Relaxed structures: F-43m AlP(110) on F-43m AgI(110)

3 cells of AlP(110) on 2 of AgI(110), with [1-1-2] along [001]; the film is strained by −2.7% and −2.7% in the plane and +1.8% along its normal. The learned potential PET-MAD placed the film on the substrate, for up to three pairs of terminations. DFT then relaxed up to 6 Å on each side of the interface, with the rest of the substrate held and the rest of the film rigid, and the same atoms of each slab alone.

The interface (16 Ag, 30 Al, 16 I and 30 P atoms), relaxed in r2SCAN+rVV10:
92
Lattice="0 6.5123 0 -9.2098 0 0 0 0 50.4" pbc="T T F"
I -5 1.716 7.104
I -0.395 1.716 7.104
Ag -7.34 2.559 8.435
Ag -2.735 2.559 8.435
Ag -8.937 0.201 9.331
Ag -4.332 0.201 9.331
I -6.726 5.031 9.612
I -2.121 5.031 9.612
I -4.605 1.628 11.81
I 0 1.628 11.81
Ag -6.907 3.256 11.81
Ag -2.302 3.256 11.81
Ag -4.605 0 14.113
Ag 0 0 14.113
I -6.907 4.884 14.113
I -2.302 4.884 14.113
I -4.605 1.628 16.415
I 0 1.628 16.415
Ag -6.907 3.256 16.415
Ag -2.302 3.256 16.415
Ag -4.605 0 18.718
Ag 0 0 18.718
I -6.907 4.884 18.718
I -2.302 4.884 18.718
I -9.105 1.858 20.748
Ag -6.512 2.963 20.674
Ag -2.26 3.364 21.229
I -4.357 1.409 21.253
I -1.611 5.642 22.799
I -7.168 4.263 23.177
Ag -5.475 0.01 23.439
Ag -0.096 1.42 23.604
P -7.124 1.001 25.275
P -0.96 2.985 25.344
P -4.135 5.221 25.325
Al -1.838 5.12 25.422
Al -7.865 3.182 25.553
Al -4.918 0.765 25.952
P -0.955 6.324 27.287
Al -7.836 6.482 27.299
Al -1.615 2.044 27.359
P -7.079 4.289 27.435
Al -4.769 4.327 27.383
P -3.952 2.141 27.488
P -7.098 0.978 29.326
Al -1.659 5.345 29.334
Al -4.765 1.017 29.397
P -0.939 3.124 29.353
Al -7.828 3.189 29.374
P -3.992 5.335 29.368
P -4.002 2.071 31.331
Al -1.678 2.102 31.332
P -7.072 4.242 31.331
Al -4.748 4.273 31.332
Al -7.818 6.443 31.332
P -0.932 6.412 31.331
P -7.072 0.986 33.297
Al -4.748 1.016 33.298
Al -7.818 3.187 33.298
P -0.932 3.156 33.297
P -4.002 5.327 33.297
Al -1.678 5.358 33.298
P -4.002 2.071 35.264
Al -1.678 2.102 35.264
P -7.072 4.242 35.264
Al -4.748 4.273 35.264
Al -7.818 6.443 35.264
P -0.932 6.412 35.264
P -7.072 0.986 37.23
Al -4.748 1.016 37.231
Al -7.818 3.187 37.231
P -0.932 3.156 37.23
P -4.002 5.327 37.23
Al -1.678 5.358 37.231
P -4.017 2.05 39.215
Al -1.688 2.086 39.168
P -7.087 4.221 39.215
Al -4.758 4.257 39.168
Al -7.828 6.428 39.168
P -0.947 6.391 39.215
P -7.072 0.987 41.127
P -0.932 3.157 41.127
P -4.002 5.328 41.127
Al -4.743 1.022 41.246
Al -7.813 3.193 41.246
Al -1.673 5.364 41.246
Al -1.918 1.768 42.692
Al -4.988 3.939 42.692
Al -8.057 6.11 42.692
P -4.102 1.935 43.326
P -7.171 4.106 43.326
P -1.032 6.277 43.326

The strained slab of F-43m AlP(110) alone (30 Al and 30 P atoms), relaxed in r2SCAN+rVV10:
60
Lattice="0 6.5123 0 -9.2098 0 0 0 0 32" pbc="T T F"
P -7.175 0.835 6.932
P -1.035 3.006 6.932
P -4.105 5.177 6.932
Al -4.982 0.681 7.561
Al -8.052 2.851 7.56
Al -1.912 5.022 7.56
Al -1.673 2.102 9.018
Al -4.744 4.273 9.018
Al -7.813 6.443 9.018
P -4.004 2.062 9.141
P -7.075 4.232 9.14
P -0.935 6.403 9.14
P -7.094 0.949 11.056
Al -4.761 0.992 11.106
P -0.954 3.12 11.056
Al -7.831 3.163 11.106
P -4.024 5.291 11.056
Al -1.691 5.334 11.106
P -4.006 2.059 13.052
Al -1.683 2.09 13.052
P -7.076 4.23 13.052
Al -4.753 4.26 13.052
Al -7.822 6.431 13.052
P -0.936 6.4 13.052
P -7.076 0.973 15.018
Al -4.753 1.004 15.019
P -0.936 3.144 15.018
Al -7.822 3.175 15.019
P -4.006 5.315 15.018
Al -1.683 5.346 15.019
P -4.006 2.059 16.984
Al -1.683 2.09 16.985
P -7.076 4.23 16.984
Al -4.753 4.26 16.985
Al -7.822 6.431 16.985
P -0.936 6.4 16.984
P -7.076 0.973 18.951
Al -4.753 1.004 18.951
P -0.936 3.144 18.951
Al -7.822 3.175 18.951
P -4.006 5.315 18.951
Al -1.683 5.346 18.951
P -4.021 2.038 20.935
Al -1.693 2.074 20.888
P -7.091 4.208 20.935
Al -4.763 4.245 20.888
Al -7.832 6.416 20.888
P -0.952 6.379 20.935
P -7.077 0.974 22.848
P -0.937 3.145 22.848
P -4.007 5.316 22.848
Al -4.748 1.01 22.967
Al -7.818 3.181 22.967
Al -1.678 5.352 22.967
Al -1.922 1.756 24.413
Al -4.992 3.927 24.413
Al -8.062 6.098 24.413
P -4.106 1.923 25.047
P -7.176 4.094 25.047
P -1.036 6.265 25.047
